Relaxed structures from a DFT study of the step GeH4(g) → GeH3* + H* (at two neighbouring top atoms (bare Si and bare Si)) on otherwise H-covered Si(111)

They can include metastable forms, forms that only their symmetry keeps from distorting, and reference structures, such as a clean host or a free molecule. Many lattices were held, and may come from another functional. Learned potentials proposed many of the starting structures, and made any amorphous part.

A slab (1 Ge, 20 H and 72 Si atoms), relaxed in r2SCAN+rVV10 with the first 27 atoms held:
93
Lattice="11.5311 0 0 -5.7655 9.9862 0 0 0 25" pbc="T T F"
H 0 0 4.75
H 3.844 0 4.75
H 7.687 0 4.75
H -1.922 3.329 4.75
H 1.922 3.329 4.75
H 5.765 3.329 4.75
H -3.844 6.657 4.75
H 0 6.657 4.75
H 3.844 6.657 4.75
Si 0 0 6.24
Si 3.844 0 6.24
Si 7.687 0 6.24
Si -1.922 3.329 6.24
Si 1.922 3.329 6.24
Si 5.765 3.329 6.24
Si -3.844 6.657 6.24
Si 0 6.657 6.24
Si 3.844 6.657 6.24
Si 0 2.219 7.025
Si 3.844 2.219 7.025
Si 7.687 2.219 7.025
Si -1.922 5.548 7.025
Si 1.922 5.548 7.025
Si 5.766 5.548 7.025
Si -3.844 8.877 7.025
Si 0 8.877 7.025
Si 3.844 8.877 7.025
Si 0 2.219 9.372
Si 3.844 2.219 9.372
Si 7.688 2.219 9.372
Si -1.921 5.547 9.372
Si 1.922 5.548 9.373
Si 5.766 5.547 9.372
Si -3.843 8.876 9.372
Si 0.001 8.876 9.372
Si 3.844 8.876 9.373
Si 1.923 1.109 10.154
Si 5.767 1.109 10.156
Si 9.61 1.109 10.156
Si 0.001 4.438 10.157
Si 3.844 4.438 10.156
Si 7.688 4.437 10.156
Si -1.921 7.767 10.154
Si 1.923 7.766 10.157
Si 5.766 7.766 10.155
Si 1.923 1.108 12.504
Si 5.767 1.109 12.507
Si 9.61 1.109 12.507
Si 0.001 4.437 12.507
Si 3.844 4.437 12.507
Si 7.689 4.437 12.507
Si -1.92 7.766 12.504
Si 1.923 7.766 12.508
Si 5.767 7.764 12.505
Si -1.92 3.328 13.293
Si 1.923 3.326 13.29
Si 5.767 3.328 13.292
Si -3.841 6.656 13.289
Si 0.001 6.657 13.29
Si 3.846 6.655 13.292
Si -5.764 9.984 13.286
Si -1.92 9.985 13.289
Si 1.923 9.985 13.292
Si -1.919 3.327 15.644
Si 1.924 3.329 15.64
Si 5.768 3.327 15.642
Si -3.841 6.656 15.638
Si 0.004 6.655 15.64
Si 3.843 6.654 15.643
Si -5.763 9.983 15.635
Si -1.92 9.984 15.638
Si 1.924 9.984 15.643
Si 0.003 2.214 16.4
Si 3.846 2.217 16.401
Si 7.69 2.217 16.403
Si -1.918 5.547 16.402
Si 1.923 5.545 16.413
Si 5.77 5.547 16.402
Si -3.841 8.875 16.398
Si 0.002 8.874 16.402
Si 3.848 8.874 16.401
H 0.001 2.202 17.895
H 3.845 2.212 17.897
H 7.69 2.217 17.898
H 5.78 5.549 17.896
H -1.922 5.551 17.898
H -3.842 8.876 17.893
H -0.005 8.881 17.897
H 3.854 8.877 17.896
Ge 1.903 5.522 18.791
H 0.795 4.601 19.306
H 3.242 5.014 19.331
H 1.662 6.927 19.345

A slab (1 Ge, 20 H and 72 Si atoms), relaxed in rev-vdW-DF2 with the first 27 atoms held:
93
Lattice="11.5311 0 0 -5.7655 9.9862 0 0 0 25" pbc="T T F"
H 0 0 4.75
H 3.844 0 4.75
H 7.687 0 4.75
H -1.922 3.329 4.75
H 1.922 3.329 4.75
H 5.765 3.329 4.75
H -3.844 6.657 4.75
H 0 6.657 4.75
H 3.844 6.657 4.75
Si 0 0 6.24
Si 3.844 0 6.24
Si 7.687 0 6.24
Si -1.922 3.329 6.24
Si 1.922 3.329 6.24
Si 5.765 3.329 6.24
Si -3.844 6.657 6.24
Si 0 6.657 6.24
Si 3.844 6.657 6.24
Si 0 2.219 7.025
Si 3.844 2.219 7.025
Si 7.687 2.219 7.025
Si -1.922 5.548 7.025
Si 1.922 5.548 7.025
Si 5.766 5.548 7.025
Si -3.844 8.877 7.025
Si 0 8.877 7.025
Si 3.844 8.877 7.025
Si 0 2.219 9.382
Si 3.844 2.219 9.382
Si 7.688 2.219 9.382
Si -1.921 5.547 9.383
Si 1.922 5.548 9.383
Si 5.766 5.546 9.382
Si -3.844 8.876 9.381
Si 0.001 8.876 9.382
Si 3.844 8.876 9.382
Si 1.923 1.108 10.175
Si 5.767 1.109 10.178
Si 9.61 1.109 10.178
Si 0.001 4.437 10.178
Si 3.844 4.437 10.177
Si 7.689 4.437 10.178
Si -1.921 7.767 10.175
Si 1.923 7.767 10.178
Si 5.767 7.766 10.175
Si 1.924 1.107 12.535
Si 5.768 1.108 12.539
Si 9.611 1.108 12.539
Si 0.002 4.436 12.539
Si 3.845 4.436 12.539
Si 7.689 4.436 12.539
Si -1.92 7.766 12.535
Si 1.924 7.766 12.539
Si 5.768 7.764 12.535
Si -1.919 3.326 13.335
Si 1.924 3.324 13.331
Si 5.767 3.327 13.335
Si -3.841 6.655 13.33
Si 0.001 6.656 13.33
Si 3.847 6.656 13.331
Si -5.762 9.982 13.329
Si -1.92 9.984 13.33
Si 1.925 9.984 13.335
Si -1.919 3.326 15.695
Si 1.924 3.328 15.69
Si 5.768 3.327 15.696
Si -3.84 6.655 15.688
Si 0.005 6.654 15.69
Si 3.845 6.654 15.691
Si -5.761 9.982 15.688
Si -1.92 9.984 15.688
Si 1.925 9.984 15.695
Si 0.004 2.213 16.462
Si 3.845 2.216 16.463
Si 7.69 2.216 16.466
Si -1.918 5.546 16.463
Si 1.925 5.545 16.471
Si 5.77 5.547 16.463
Si -3.84 8.874 16.461
Si 0.002 8.874 16.463
Si 3.849 8.873 16.463
H 0.002 2.202 17.97
H 3.844 2.21 17.972
H 7.691 2.216 17.975
H -1.922 5.551 17.972
H 5.78 5.551 17.972
H -3.841 8.874 17.97
H -0.006 8.88 17.971
H 3.854 8.875 17.972
Ge 1.918 5.53 18.865
H 0.787 4.621 19.388
H 3.262 4.997 19.402
H 1.699 6.953 19.416

A slab (1 Ge, 20 H and 72 Si atoms), relaxed in PBEsol with the first 27 atoms held:
93
Lattice="11.5311 0 0 -5.7655 9.9862 0 0 0 25" pbc="T T F"
H 0 0 4.75
H 3.844 0 4.75
H 7.687 0 4.75
H -1.922 3.329 4.75
H 1.922 3.329 4.75
H 5.765 3.329 4.75
H -3.844 6.657 4.75
H 0 6.657 4.75
H 3.844 6.657 4.75
Si 0 0 6.24
Si 3.844 0 6.24
Si 7.687 0 6.24
Si -1.922 3.329 6.24
Si 1.922 3.329 6.24
Si 5.765 3.329 6.24
Si -3.844 6.657 6.24
Si 0 6.657 6.24
Si 3.844 6.657 6.24
Si 0 2.219 7.025
Si 3.844 2.219 7.025
Si 7.687 2.219 7.025
Si -1.922 5.548 7.025
Si 1.922 5.548 7.025
Si 5.766 5.548 7.025
Si -3.844 8.877 7.025
Si 0 8.877 7.025
Si 3.844 8.877 7.025
Si 0 2.219 9.373
Si 3.844 2.219 9.373
Si 7.688 2.219 9.373
Si -1.921 5.547 9.373
Si 1.922 5.547 9.373
Si 5.766 5.547 9.373
Si -3.843 8.876 9.372
Si 0.001 8.876 9.373
Si 3.844 8.876 9.373
Si 1.923 1.108 10.157
Si 5.767 1.109 10.158
Si 9.61 1.109 10.158
Si 0.001 4.437 10.159
Si 3.844 4.438 10.158
Si 7.689 4.437 10.158
Si -1.921 7.766 10.157
Si 1.923 7.766 10.158
Si 5.767 7.766 10.157
Si 1.923 1.108 12.509
Si 5.767 1.109 12.51
Si 9.61 1.109 12.511
Si 0.001 4.437 12.511
Si 3.845 4.436 12.51
Si 7.689 4.437 12.511
Si -1.92 7.766 12.509
Si 1.923 7.766 12.511
Si 5.767 7.765 12.509
Si -1.92 3.327 13.298
Si 1.924 3.326 13.295
Si 5.768 3.327 13.297
Si -3.841 6.656 13.295
Si 0.001 6.656 13.296
Si 3.846 6.655 13.295
Si -5.764 9.984 13.293
Si -1.919 9.985 13.295
Si 1.924 9.984 13.297
Si -1.919 3.327 15.649
Si 1.925 3.331 15.646
Si 5.768 3.327 15.648
Si -3.84 6.656 15.645
Si 0.006 6.654 15.646
Si 3.844 6.654 15.646
Si -5.762 9.984 15.642
Si -1.919 9.984 15.645
Si 1.925 9.984 15.648
Si 0.005 2.216 16.407
Si 3.846 2.217 16.407
Si 7.691 2.217 16.409
Si -1.918 5.547 16.409
Si 1.925 5.546 16.424
Si 5.769 5.546 16.408
Si -3.841 8.875 16.405
Si 0.003 8.873 16.409
Si 3.848 8.874 16.406
H 0.003 2.208 17.915
H 3.847 2.214 17.916
H 7.69 2.216 17.917
H -1.92 5.549 17.918
H 5.774 5.547 17.917
H -3.842 8.875 17.914
H 0.001 8.878 17.918
H 3.851 8.875 17.915
Ge 1.916 5.522 18.803
H 0.81 4.586 19.315
H 3.266 5.022 19.338
H 1.66 6.932 19.358
